Relaxed structures from a DFT study of these cases:
- Ga on In's site with added H near the interface of amorphous Al2O3 on bixbyite In2O3(001)
- Ga on In's site near the interface of amorphous Al2O3 on bixbyite In2O3(001)

They can include metastable forms and reference structures, such as a clean host or a free molecule. Learned potentials proposed many of the starting structures, and made any amorphous part.

A periodic cell (Al44GaIn47O138, charge -1, net moment 1 μB), relaxed in r2SCAN:
230
Lattice="10.1571 0 0 0 10.1571 0 0 0 26.5713" pbc="T T T"
O 6.496 4.04 0.113
O 1.965 4.514 0.258
O 3.89 9.481 0.337
In 2.683 7.779 0.957
In 7.882 2.702 1.123
In 0.096 4.963 1.097
In 7.617 7.763 1.149
In 0.221 9.843 1.072
In 2.717 2.795 1.244
In 5.297 0.579 1.256
In 5.366 5.443 1.269
O 9.322 1.253 2.094
O 1.21 6.449 2.139
O 6.321 9.105 2.133
O 4.212 4.04 2.233
O 4.019 6.801 2.329
O 1.731 9.181 2.408
O 3.671 1.346 2.547
O 8.745 4.143 2.485
O 6.81 6.348 2.527
O 9.087 8.668 2.465
O 6.513 1.752 2.623
O 1.375 3.648 2.678
In 7.837 0.132 3.338
In 2.67 5.256 3.33
In 9.987 2.682 3.698
In 0.49 7.771 3.663
In 5.529 7.769 3.683
In 4.927 2.687 3.78
In 2.671 0.166 4.004
In 7.8 5.232 4.077
O 1.36 1.717 4.846
O 6.452 3.687 4.846
O 9.116 6.819 4.816
O 4.01 8.736 4.761
O 8.754 1.277 4.883
O 3.667 4.148 4.922
O 1.737 6.364 4.888
O 6.802 9.199 4.862
O 6.33 6.446 5.248
O 1.256 9.121 5.215
O 4.107 1.347 5.288
O 9.221 4.038 5.271
In 0.164 0.504 6.249
In 0.17 5.592 6.238
In 2.684 7.787 6.229
In 7.77 7.787 6.23
In 5.239 9.977 6.221
In 2.695 2.716 6.251
In 7.785 2.701 6.251
In 5.228 4.913 6.269
O 6.344 1.368 7.204
O 1.272 4.056 7.244
O 4.104 6.45 7.217
O 9.2 9.123 7.205
O 1.72 1.3 7.605
O 6.813 4.132 7.584
O 8.746 6.362 7.583
O 6.425 8.757 7.638
O 3.655 9.217 7.553
O 9.118 1.742 7.675
O 4.021 3.68 7.713
O 1.351 6.828 7.66
In 7.766 0.164 8.428
In 2.666 5.255 8.474
In 0.494 2.728 8.8
In 5.582 2.709 8.797
In 4.887 7.799 8.764
In 9.963 7.762 8.792
In 2.688 0.171 9.113
In 7.806 5.236 9.126
O 4.014 1.748 9.947
O 6.45 6.823 9.852
O 1.335 8.765 9.898
O 6.813 1.286 9.97
O 9.172 3.704 9.953
O 3.662 6.381 9.973
O 8.73 9.182 9.961
O 1.609 4.242 10.082
O 6.391 4.063 10.331
O 4.093 9.15 10.33
O 1.252 1.37 10.367
O 9.267 6.359 10.4
In 5.201 0.536 11.335
In 2.657 2.702 11.34
In 7.819 2.735 11.302
Ga 0.119 4.904 11.279
In 5.255 5.604 11.283
In 2.669 7.793 11.285
In 7.754 7.767 11.303
In 0.125 9.994 11.317
O 4.14 4.027 12.159
O 6.287 9.129 12.244
O 1.156 6.338 12.271
O 9.186 1.38 12.398
O 8.877 4.227 12.566
O 6.788 6.363 12.62
O 6.441 1.832 12.652
O 1.34 3.656 12.718
O 4.001 6.867 12.694
O 9.101 8.769 12.667
O 1.681 9.14 12.671
O 3.617 1.298 12.853
In 2.695 5.251 13.336
In 7.675 0.129 13.437
In 4.914 2.743 13.848
In 0.406 7.685 13.781
In 10.02 2.75 13.894
In 5.503 7.747 13.927
In 7.893 5.312 14.121
In 2.56 0.046 14.273
O 3.806 4.267 14.791
O 8.915 6.98 14.88
O 6.967 8.967 14.897
O 4.15 9.032 15.016
O 1.067 1.407 15.076
O 6.725 3.58 15.069
O 8.68 1.12 15.211
O 5.793 1.251 15.212
O 2.084 6.288 15.21
O 9.335 4.156 15.327
O 6.111 6.16 15.256
O 1.096 8.89 15.441
Al 7.254 2.006 15.776
Al 7.995 8.073 15.948
Al 4.777 0.135 16.091
Al 10.131 0.173 16.083
Al 6.033 4.748 16.241
O 3.345 1.162 16.281
Al 3.045 4.94 16.254
O 1.597 3.871 16.408
Al 1.659 7.329 16.633
Al 1.913 2.087 16.714
Al 0.052 4.781 16.706
O 9.134 9.062 16.927
O 4.633 4.094 17.101
O 0.113 6.51 17.2
O 7.465 4.878 17.385
O 7.067 7.605 17.363
O 0.626 1.079 17.525
O 7.301 2.062 17.547
O 2.856 6.139 17.601
O 5.578 9.892 17.586
O 1.466 8.51 18.016
O 9.763 3.937 18.303
Al 8 3.474 18.4
Al 7.596 6.319 18.399
Al 9.87 8.131 18.356
O 2.451 2.776 18.458
Al 4.172 3.198 18.538
Al 5.858 8.294 18.575
Al 6.518 0.811 18.708
O 4.145 7.991 18.972
Al 0.762 0.703 19.261
Al 1.095 3.589 19.335
Al 2.604 8.717 19.342
O 5.018 1.816 19.371
Al 3.348 6.216 19.37
O 6.215 6.594 19.399
O 8.907 6.95 19.449
O 4.286 4.565 19.64
O 6.821 9.405 19.601
O 9.746 9.533 19.608
O 6.937 3.909 19.713
O 2.464 0.27 19.755
O 7.726 1.445 20.031
O 0.308 2.192 20.157
O 1.876 4.889 20.224
O 2.108 7.327 20.288
Al 5.948 5.316 20.59
Al 8.243 9.832 20.656
Al 3.942 1.016 20.764
Al 6.496 2.567 20.905
O 4.294 6.262 21.207
Al 8.574 6.783 21.252
Al 3.701 4.246 21.406
Al 9.27 2.269 21.549
O 3.11 2.482 21.498
Al 1.668 6.168 21.628
O 5.547 1.226 21.727
O 7.316 5.675 21.728
O 5.455 3.945 21.776
O 7.907 8.371 21.796
O 3.748 9.501 21.764
O 9.18 0.54 22.01
O 10.059 6.117 21.996
O 7.766 2.949 22.096
Al 3.999 7.721 22.187
O 0.155 3.393 22.486
O 2.497 4.682 22.664
Al 1.836 2.865 22.803
O 1.504 0.979 22.932
O 2.405 7.359 22.851
Al 6.949 4.239 23.08
Al 2.947 0.003 23.195
Al 6.955 8.298 23.343
Al 0.016 0.088 23.397
Al 9.968 4.955 23.399
Al 5.746 1.193 23.473
O 5.231 7.747 23.478
O 0.119 8.582 23.946
O 6.918 10.03 23.974
O 4.123 0.93 24.113
O 6.176 2.739 24.156
O 8.442 4.673 24.163
O 6.136 5.4 24.157
O 7.963 7.377 24.431
O 0.868 5.878 24.549
Al 1.767 7.713 24.537
O 1.663 3.165 24.582
O 2.512 9.359 24.649
O 9.505 1.072 24.772
Al 4.841 6.357 24.887
Al 2.338 4.882 25.152
O 4.118 4.584 25.279
Al 7.498 5.797 25.266
Al 7.941 0.366 25.375
O 3.146 6.81 25.433
Al 9.46 7.78 25.393
Al 0.484 2.267 25.573
Al 5.283 3.277 25.574
Al 3.245 0.484 25.747
O 6.03 6.736 26.28
O 0.894 8.076 26.311
O 8.625 9.159 26.3
O 4.236 2.018 26.427
O 1.611 1.183 26.513
O 6.953 1.188 26.51
O 8.803 6.348 26.538
O 9.6 3.236 26.554

A periodic cell (Al44GaIn47O138), relaxed in r2SCAN:
230
Lattice="10.1571 0 0 0 10.1571 0 0 0 26.5713" pbc="T T T"
O 6.478 4.027 0.133
O 1.957 4.522 0.263
O 3.876 9.482 0.347
In 2.675 7.777 0.949
In 7.873 2.699 1.122
In 0.083 4.966 1.084
In 7.601 7.762 1.141
In 0.211 9.84 1.066
In 2.705 2.795 1.236
In 5.287 0.581 1.253
In 5.347 5.44 1.26
O 9.314 1.248 2.101
O 1.196 6.445 2.143
O 6.309 9.103 2.137
O 4.197 4.043 2.238
O 4.005 6.801 2.334
O 1.718 9.178 2.414
O 8.737 4.141 2.488
O 6.793 6.346 2.529
O 9.073 8.665 2.47
O 3.659 1.347 2.552
O 6.501 1.748 2.632
O 1.367 3.641 2.682
In 7.826 0.128 3.332
In 2.655 5.252 3.322
In 9.976 2.68 3.692
In 0.48 7.77 3.656
In 5.521 7.766 3.676
In 4.914 2.687 3.775
In 2.659 0.164 4
In 7.789 5.231 4.071
O 1.347 1.714 4.848
O 6.44 3.686 4.844
O 9.106 6.817 4.815
O 4.003 8.732 4.76
O 8.743 1.275 4.882
O 3.655 4.147 4.923
O 1.728 6.362 4.886
O 6.793 9.195 4.862
O 6.32 6.444 5.249
O 1.248 9.119 5.217
O 4.095 1.343 5.289
O 9.208 4.038 5.271
In 0.154 0.503 6.245
In 2.684 2.714 6.246
In 7.775 2.699 6.246
In 0.159 5.592 6.233
In 2.675 7.783 6.223
In 7.76 7.785 6.226
In 5.229 9.972 6.216
In 5.219 4.908 6.265
O 6.336 1.364 7.195
O 1.263 4.054 7.235
O 4.094 6.447 7.21
O 9.188 9.122 7.197
O 3.644 9.213 7.548
O 1.712 1.298 7.601
O 6.805 4.129 7.58
O 8.735 6.361 7.579
O 6.413 8.755 7.633
O 9.11 1.74 7.669
O 4.014 3.677 7.706
O 1.338 6.825 7.652
In 7.757 0.162 8.424
In 2.656 5.253 8.467
In 0.486 2.726 8.797
In 5.575 2.706 8.793
In 4.875 7.796 8.762
In 9.952 7.758 8.791
In 2.678 0.168 9.111
In 7.798 5.234 9.127
O 6.44 6.822 9.844
O 4.005 1.744 9.934
O 9.162 3.697 9.945
O 1.325 8.763 9.887
O 8.722 9.177 9.95
O 6.802 1.285 9.958
O 3.65 6.381 9.961
O 1.603 4.234 10.063
O 6.379 4.062 10.321
O 4.082 9.149 10.321
O 1.243 1.364 10.359
O 9.259 6.351 10.392
In 5.188 0.536 11.334
In 2.648 2.699 11.335
In 7.807 2.734 11.299
Ga 0.113 4.892 11.285
In 5.243 5.603 11.28
In 2.658 7.792 11.282
In 7.745 7.765 11.302
In 0.116 9.99 11.317
O 4.125 4.027 12.146
O 6.28 9.13 12.23
O 1.148 6.34 12.258
O 9.172 1.378 12.385
O 6.424 1.832 12.639
O 8.856 4.226 12.557
O 6.778 6.361 12.608
O 1.309 3.664 12.685
O 3.992 6.864 12.68
O 9.094 8.766 12.655
O 1.674 9.141 12.66
O 3.604 1.299 12.837
In 2.68 5.25 13.331
In 7.663 0.128 13.435
In 0.4 7.683 13.781
In 4.902 2.738 13.851
In 10.005 2.748 13.891
In 5.492 7.742 13.926
In 7.879 5.31 14.12
In 2.548 0.047 14.273
O 3.776 4.25 14.777
O 8.903 6.981 14.865
O 6.96 8.959 14.885
O 4.144 9.032 15
O 1.054 1.41 15.061
O 6.711 3.577 15.062
O 8.669 1.123 15.197
O 5.788 1.243 15.197
O 6.094 6.149 15.242
O 2.075 6.292 15.197
O 9.324 4.158 15.315
O 1.086 8.895 15.429
Al 7.243 2.005 15.773
Al 7.989 8.072 15.943
Al 4.77 0.132 16.082
Al 10.122 0.174 16.077
Al 6.03 4.746 16.244
Al 3.034 4.933 16.248
O 3.333 1.159 16.255
O 1.583 3.87 16.396
Al 1.651 7.321 16.633
Al 1.906 2.089 16.708
Al 0.037 4.777 16.704
O 9.125 9.063 16.918
O 4.621 4.092 17.089
O 0.1 6.508 17.187
O 7.461 4.874 17.381
O 7.058 7.599 17.354
O 0.621 1.079 17.516
O 7.291 2.063 17.541
O 2.844 6.134 17.593
O 5.569 9.892 17.577
O 1.456 8.507 18.008
O 9.757 3.935 18.301
O 2.445 2.779 18.448
Al 7.994 3.468 18.404
Al 7.59 6.317 18.396
Al 9.859 8.135 18.353
Al 4.166 3.202 18.535
Al 5.851 8.293 18.57
Al 6.507 0.812 18.704
O 4.136 7.989 18.962
Al 0.754 0.705 19.256
Al 1.089 3.589 19.336
Al 2.594 8.716 19.335
O 5.009 1.818 19.366
Al 3.349 6.221 19.364
O 6.209 6.596 19.396
O 8.9 6.951 19.445
O 4.281 4.57 19.634
O 6.813 9.406 19.595
O 9.737 9.536 19.601
O 6.93 3.914 19.712
O 2.457 0.269 19.75
O 7.717 1.449 20.025
O 0.301 2.192 20.155
O 1.875 4.88 20.236
O 2.101 7.324 20.281
Al 5.939 5.319 20.59
Al 8.234 9.835 20.651
Al 3.932 1.018 20.761
Al 6.488 2.57 20.904
O 4.287 6.265 21.205
Al 8.566 6.784 21.249
Al 3.687 4.249 21.402
Al 9.264 2.272 21.55
O 3.1 2.482 21.498
Al 1.661 6.17 21.624
O 5.538 1.228 21.725
O 7.306 5.679 21.733
O 5.445 3.948 21.776
O 7.899 8.374 21.794
O 3.741 9.502 21.766
O 9.172 0.542 22.009
O 10.053 6.121 21.995
O 7.758 2.951 22.096
Al 3.992 7.723 22.186
O 0.15 3.393 22.492
O 2.494 4.682 22.679
Al 1.83 2.865 22.806
O 1.496 0.981 22.941
O 2.4 7.359 22.851
Al 6.941 4.242 23.077
Al 2.94 0.004 23.196
Al 6.947 8.3 23.338
Al 0.006 0.088 23.394
Al 9.962 4.958 23.396
Al 5.737 1.196 23.47
O 5.223 7.743 23.483
O 0.115 8.584 23.952
O 6.906 10.029 23.977
O 4.115 0.931 24.118
O 6.17 2.738 24.162
O 8.437 4.677 24.164
O 6.128 5.396 24.168
O 7.954 7.384 24.436
Al 1.761 7.713 24.531
O 1.657 3.163 24.591
O 0.858 5.884 24.557
O 2.505 9.358 24.652
O 9.494 1.067 24.777
Al 4.835 6.365 24.887
Al 2.33 4.879 25.149
O 4.112 4.592 25.301
Al 7.497 5.803 25.257
Al 7.929 0.362 25.374
O 3.139 6.819 25.443
Al 9.455 7.782 25.393
Al 0.472 2.263 25.571
Al 5.274 3.278 25.574
Al 3.236 0.482 25.746
O 6.025 6.74 26.288
O 0.883 8.084 26.325
O 8.615 9.157 26.307
O 4.225 2.017 26.433
O 1.598 1.181 26.524
O 6.948 1.179 26.522
O 8.796 6.347 26.542
O 9.592 3.231 26.562

A periodic cell (Al44GaIn47O138), relaxed in HSE06:
230
Lattice="10.1571 0 0 0 10.1571 0 0 0 26.5713" pbc="T T T"
O 9.588 3.23 0.007
O 6.441 3.99 0.188
O 1.951 4.495 0.268
O 3.876 9.496 0.369
In 2.685 7.788 0.963
In 7.874 2.693 1.136
In 0.092 4.954 1.101
In 0.218 9.847 1.088
In 7.621 7.765 1.158
In 5.297 0.581 1.262
In 2.719 2.795 1.255
In 5.364 5.442 1.283
O 9.319 1.248 2.12
O 6.322 9.1 2.145
O 1.201 6.436 2.155
O 4.197 4.054 2.26
O 4.014 6.802 2.34
O 1.721 9.178 2.429
O 8.745 4.138 2.5
O 6.806 6.351 2.542
O 9.083 8.67 2.488
O 3.67 1.35 2.568
O 6.502 1.736 2.646
O 1.377 3.637 2.697
In 7.833 0.132 3.346
In 2.66 5.25 3.335
In 9.987 2.679 3.705
In 0.491 7.767 3.666
In 5.533 7.772 3.685
In 4.921 2.69 3.786
In 2.671 0.165 4.013
In 7.8 5.231 4.082
O 9.119 6.813 4.826
O 4.017 8.735 4.769
O 8.756 1.28 4.889
O 1.358 1.711 4.86
O 6.449 3.689 4.851
O 3.666 4.144 4.937
O 1.738 6.365 4.893
O 6.802 9.195 4.87
O 1.264 9.119 5.223
O 4.106 1.344 5.297
O 9.216 4.041 5.279
O 6.333 6.445 5.254
In 0.17 5.592 6.241
In 2.687 7.784 6.229
In 7.77 7.786 6.233
In 5.24 9.975 6.224
In 0.166 0.504 6.251
In 2.697 2.714 6.257
In 7.785 2.702 6.252
In 5.229 4.91 6.271
O 6.351 1.366 7.199
O 1.277 4.057 7.242
O 4.103 6.448 7.215
O 9.196 9.126 7.198
O 1.722 1.3 7.609
O 6.814 4.13 7.583
O 8.748 6.367 7.585
O 6.422 8.76 7.635
O 3.657 9.212 7.552
O 9.124 1.74 7.669
O 4.027 3.682 7.713
O 1.348 6.824 7.653
In 7.769 0.166 8.424
In 2.667 5.256 8.471
In 0.496 2.729 8.8
In 5.588 2.711 8.796
In 4.886 7.799 8.763
In 9.965 7.762 8.791
In 2.691 0.171 9.114
In 7.808 5.237 9.129
O 6.448 6.822 9.843
O 4.019 1.744 9.939
O 9.171 3.7 9.942
O 1.337 8.766 9.89
O 8.737 9.179 9.942
O 6.814 1.294 9.953
O 3.661 6.389 9.961
O 1.612 4.234 10.062
O 6.392 4.068 10.319
O 4.092 9.155 10.319
O 1.259 1.368 10.359
O 9.269 6.355 10.388
In 5.203 0.541 11.33
In 2.662 2.705 11.337
In 7.817 2.739 11.299
Ga 0.125 4.897 11.285
In 5.254 5.606 11.279
In 2.674 7.799 11.284
In 7.754 7.771 11.295
In 0.129 9.996 11.31
O 4.132 4.036 12.146
O 6.302 9.142 12.22
O 1.165 6.345 12.271
O 9.181 1.382 12.383
O 6.435 1.833 12.634
O 8.868 4.227 12.553
O 6.789 6.366 12.6
O 9.106 8.775 12.637
O 1.325 3.668 12.686
O 4.006 6.865 12.678
O 1.684 9.148 12.654
O 3.617 1.306 12.836
In 2.697 5.253 13.338
In 7.677 0.13 13.43
In 4.912 2.733 13.848
In 0.402 7.698 13.767
In 10.023 2.748 13.882
In 5.511 7.741 13.92
In 7.893 5.31 14.114
In 2.562 0.044 14.27
O 3.794 4.247 14.776
O 8.916 6.98 14.844
O 6.98 8.95 14.869
O 4.17 9.046 14.975
O 1.058 1.399 15.051
O 6.723 3.576 15.062
O 8.674 1.117 15.194
O 5.798 1.251 15.201
O 6.123 6.145 15.232
O 2.099 6.275 15.209
O 9.337 4.15 15.301
O 1.098 8.884 15.415
Al 7.255 2.005 15.776
Al 8 8.061 15.934
Al 4.782 0.133 16.077
Al 10.136 0.164 16.07
O 3.337 1.149 16.236
Al 6.038 4.744 16.237
Al 3.041 4.923 16.25
O 1.591 3.855 16.392
Al 1.649 7.293 16.639
Al 1.916 2.077 16.702
Al 0.044 4.762 16.695
O 9.14 9.052 16.905
O 4.63 4.095 17.091
O 0.095 6.491 17.175
O 7.463 4.876 17.384
O 7.068 7.601 17.352
O 0.64 1.063 17.509
O 7.299 2.062 17.547
O 2.842 6.117 17.601
O 5.573 9.896 17.578
O 1.458 8.485 18.01
O 9.761 3.926 18.292
Al 9.86 8.139 18.348
O 2.455 2.773 18.443
Al 7.996 3.472 18.403
Al 7.598 6.32 18.395
Al 4.174 3.205 18.538
Al 5.859 8.294 18.569
Al 6.509 0.816 18.71
O 4.144 7.981 18.955
Al 0.766 0.703 19.252
Al 1.099 3.586 19.325
Al 2.604 8.707 19.331
O 5.012 1.819 19.371
Al 3.345 6.21 19.369
O 6.223 6.599 19.399
O 8.908 6.955 19.442
O 4.292 4.569 19.637
O 6.821 9.411 19.59
O 9.742 9.54 19.592
O 6.942 3.912 19.718
O 2.464 0.257 19.751
O 7.72 1.448 20.038
O 0.306 2.192 20.146
O 1.883 4.887 20.214
O 2.122 7.326 20.294
Al 5.949 5.321 20.592
Al 8.244 9.836 20.648
Al 3.936 1.02 20.769
Al 6.493 2.575 20.913
O 4.292 6.261 21.207
Al 8.575 6.787 21.248
Al 3.697 4.249 21.4
Al 9.265 2.268 21.543
O 3.103 2.484 21.5
Al 1.677 6.166 21.626
O 5.537 1.237 21.734
O 7.317 5.681 21.732
O 5.454 3.953 21.779
O 7.907 8.377 21.793
O 3.747 9.507 21.778
O 9.19 0.54 22.007
O 10.066 6.124 21.992
O 7.763 2.949 22.106
Al 3.997 7.721 22.188
O 0.15 3.394 22.48
O 2.488 4.679 22.657
Al 1.828 2.869 22.801
O 2.413 7.354 22.861
O 1.509 0.986 22.955
Al 6.955 4.25 23.083
Al 2.954 0.01 23.209
Al 6.952 8.315 23.337
Al 0.017 0.098 23.404
Al 9.986 4.962 23.392
Al 5.741 1.209 23.478
O 5.236 7.741 23.479
O 0.134 8.596 23.969
O 6.912 10.041 23.983
O 4.124 0.937 24.133
O 6.174 2.746 24.177
O 8.455 4.705 24.16
O 6.147 5.4 24.183
O 7.966 7.422 24.444
Al 1.779 7.714 24.542
O 1.642 3.176 24.584
O 0.881 5.887 24.557
O 2.523 9.36 24.662
O 9.5 1.073 24.784
Al 4.844 6.357 24.901
Al 2.329 4.876 25.163
Al 7.519 5.845 25.241
O 4.111 4.593 25.286
Al 7.937 0.366 25.383
Al 9.472 7.808 25.409
O 3.153 6.822 25.468
Al 0.476 2.273 25.582
Al 5.271 3.28 25.587
Al 3.239 0.487 25.76
O 6.04 6.724 26.301
O 0.899 8.096 26.342
O 8.632 9.171 26.329
O 4.222 2.017 26.447
O 1.598 1.19 26.536
O 6.958 1.17 26.54
O 8.806 6.366 26.545

A periodic cell (Al44GaIn47O138, charge -1, net moment 1 μB), relaxed in HSE06:
230
Lattice="10.1571 0 0 0 10.1571 0 0 0 26.5713" pbc="T T T"
O 6.449 4 0.167
O 1.948 4.486 0.257
O 3.878 9.491 0.355
In 2.68 7.787 0.969
In 7.874 2.694 1.135
In 0.096 4.947 1.112
In 0.218 9.849 1.092
In 7.629 7.763 1.164
In 5.295 0.575 1.263
In 2.722 2.794 1.259
In 5.372 5.442 1.288
O 9.317 1.252 2.109
O 1.204 6.44 2.147
O 6.324 9.099 2.137
O 4.201 4.049 2.251
O 4.017 6.8 2.329
O 1.723 9.179 2.417
O 8.743 4.138 2.492
O 6.812 6.351 2.536
O 9.088 8.672 2.48
O 3.671 1.347 2.558
O 6.504 1.738 2.634
O 1.374 3.644 2.687
In 7.833 0.134 3.349
In 2.666 5.253 3.34
In 9.989 2.68 3.708
In 0.49 7.766 3.669
In 5.532 7.772 3.689
In 4.925 2.688 3.788
In 2.672 0.166 4.013
In 7.802 5.23 4.085
O 6.452 3.688 4.849
O 9.117 6.814 4.823
O 4.013 8.737 4.765
O 8.757 1.28 4.888
O 1.361 1.713 4.855
O 3.668 4.145 4.933
O 1.736 6.365 4.892
O 6.8 9.197 4.867
O 6.332 6.446 5.25
O 1.261 9.12 5.217
O 4.108 1.347 5.293
O 9.219 4.04 5.275
In 0.17 5.591 6.244
In 2.687 7.786 6.231
In 7.771 7.787 6.232
In 5.24 9.979 6.226
In 0.166 0.503 6.251
In 2.697 2.715 6.259
In 7.785 2.702 6.254
In 5.227 4.914 6.271
O 6.348 1.368 7.207
O 4.104 6.45 7.22
O 9.198 9.126 7.204
O 1.275 4.057 7.251
O 1.72 1.301 7.61
O 6.811 4.132 7.584
O 8.75 6.367 7.587
O 6.425 8.761 7.637
O 3.658 9.215 7.556
O 9.121 1.741 7.673
O 4.023 3.684 7.718
O 1.351 6.826 7.659
In 7.768 0.167 8.425
In 2.667 5.258 8.476
In 0.492 2.729 8.801
In 5.585 2.712 8.796
In 4.888 7.8 8.761
In 9.967 7.767 8.789
In 2.692 0.173 9.114
In 7.806 5.239 9.123
O 9.168 3.706 9.946
O 6.449 6.823 9.85
O 1.338 8.768 9.9
O 6.815 1.293 9.964
O 4.019 1.747 9.952
O 3.664 6.385 9.972
O 8.736 9.184 9.952
O 1.606 4.243 10.084
O 6.394 4.067 10.327
O 4.094 9.154 10.327
O 1.257 1.374 10.365
O 9.267 6.363 10.394
In 5.207 0.539 11.328
In 2.661 2.707 11.34
In 7.82 2.739 11.297
Ga 0.12 4.912 11.273
In 5.256 5.604 11.278
In 2.677 7.799 11.284
In 7.753 7.772 11.293
In 0.128 9.998 11.308
O 4.141 4.034 12.158
O 6.299 9.139 12.232
O 1.164 6.341 12.283
O 9.186 1.384 12.395
O 6.444 1.832 12.646
O 8.884 4.229 12.558
O 6.792 6.367 12.608
O 9.103 8.778 12.647
O 1.355 3.655 12.724
O 4.006 6.867 12.689
O 1.682 9.146 12.664
O 3.623 1.303 12.852
In 2.704 5.252 13.341
In 7.681 0.131 13.429
In 4.915 2.738 13.842
In 0.399 7.699 13.763
In 10.03 2.75 13.882
In 5.513 7.745 13.917
In 7.9 5.312 14.112
In 2.565 0.043 14.267
O 3.821 4.267 14.789
O 8.919 6.98 14.856
O 6.977 8.958 14.878
O 4.167 9.044 14.99
O 1.062 1.394 15.064
O 6.73 3.579 15.065
O 8.676 1.113 15.207
O 5.793 1.26 15.214
O 6.133 6.157 15.243
O 2.097 6.269 15.219
O 9.341 4.148 15.31
O 1.099 8.877 15.426
Al 7.257 2.005 15.775
Al 7.995 8.061 15.934
Al 4.781 0.136 16.082
Al 10.135 0.162 16.072
Al 6.03 4.745 16.228
O 3.34 1.15 16.259
Al 3.044 4.93 16.253
O 1.598 3.856 16.401
Al 1.649 7.303 16.634
Al 1.914 2.074 16.705
Al 0.052 4.766 16.695
O 9.139 9.049 16.91
O 4.634 4.095 17.101
O 0.101 6.494 17.186
O 7.457 4.878 17.384
O 7.068 7.607 17.358
O 0.636 1.063 17.515
O 7.301 2.062 17.549
O 2.846 6.123 17.605
O 5.573 9.895 17.583
O 1.459 8.488 18.014
O 9.759 3.929 18.292
Al 9.861 8.133 18.346
Al 7.994 3.477 18.395
Al 7.593 6.321 18.394
O 2.453 2.769 18.45
Al 4.171 3.2 18.538
Al 5.857 8.296 18.571
Al 6.511 0.815 18.71
O 4.144 7.985 18.962
Al 0.763 0.699 19.253
Al 1.095 3.585 19.324
Al 2.603 8.707 19.334
O 5.012 1.817 19.373
Al 3.341 6.208 19.371
O 6.218 6.596 19.398
O 8.904 6.952 19.443
O 4.288 4.565 19.639
O 6.82 9.41 19.594
O 9.741 9.535 19.595
O 6.94 3.907 19.714
O 2.461 0.257 19.753
O 7.719 1.443 20.04
O 0.302 2.189 20.144
O 1.876 4.889 20.207
O 2.117 7.325 20.293
Al 5.947 5.317 20.588
Al 8.243 9.832 20.65
Al 3.935 1.018 20.769
Al 6.491 2.571 20.91
O 4.289 6.259 21.204
Al 8.572 6.784 21.248
Al 3.697 4.246 21.398
Al 9.261 2.265 21.539
O 3.103 2.482 21.496
Al 1.673 6.163 21.627
O 5.536 1.234 21.732
O 7.316 5.676 21.724
O 5.453 3.95 21.775
O 7.904 8.373 21.79
O 3.744 9.505 21.772
O 9.189 0.537 22.005
O 10.062 6.119 21.988
O 7.76 2.946 22.102
Al 3.994 7.719 22.187
O 0.147 3.393 22.471
O 2.485 4.678 22.645
Al 1.825 2.868 22.796
O 1.507 0.983 22.943
O 2.407 7.355 22.855
Al 6.953 4.245 23.083
Al 2.951 0.008 23.204
Al 6.95 8.313 23.338
Al 0.017 0.096 23.403
Al 9.98 4.957 23.391
Al 5.741 1.206 23.478
O 5.234 7.744 23.47
O 0.128 8.594 23.958
O 6.914 10.041 23.976
O 4.122 0.934 24.124
O 6.171 2.747 24.167
O 8.449 4.7 24.155
O 6.144 5.403 24.166
O 7.965 7.414 24.434
O 0.879 5.88 24.544
Al 1.774 7.711 24.543
O 1.638 3.176 24.572
O 2.521 9.358 24.654
O 9.5 1.077 24.775
Al 4.84 6.346 24.898
Al 2.33 4.878 25.16
Al 7.51 5.84 25.245
O 4.109 4.582 25.266
Al 7.939 0.368 25.381
O 3.149 6.809 25.449
Al 9.467 7.804 25.405
Al 0.478 2.275 25.581
Al 5.271 3.275 25.585
Al 3.238 0.487 25.757
O 6.034 6.718 26.287
O 0.901 8.085 26.322
O 8.633 9.171 26.318
O 4.223 2.015 26.437
O 1.602 1.189 26.521
O 6.952 1.178 26.523
O 8.803 6.366 26.536
O 9.585 3.233 26.567
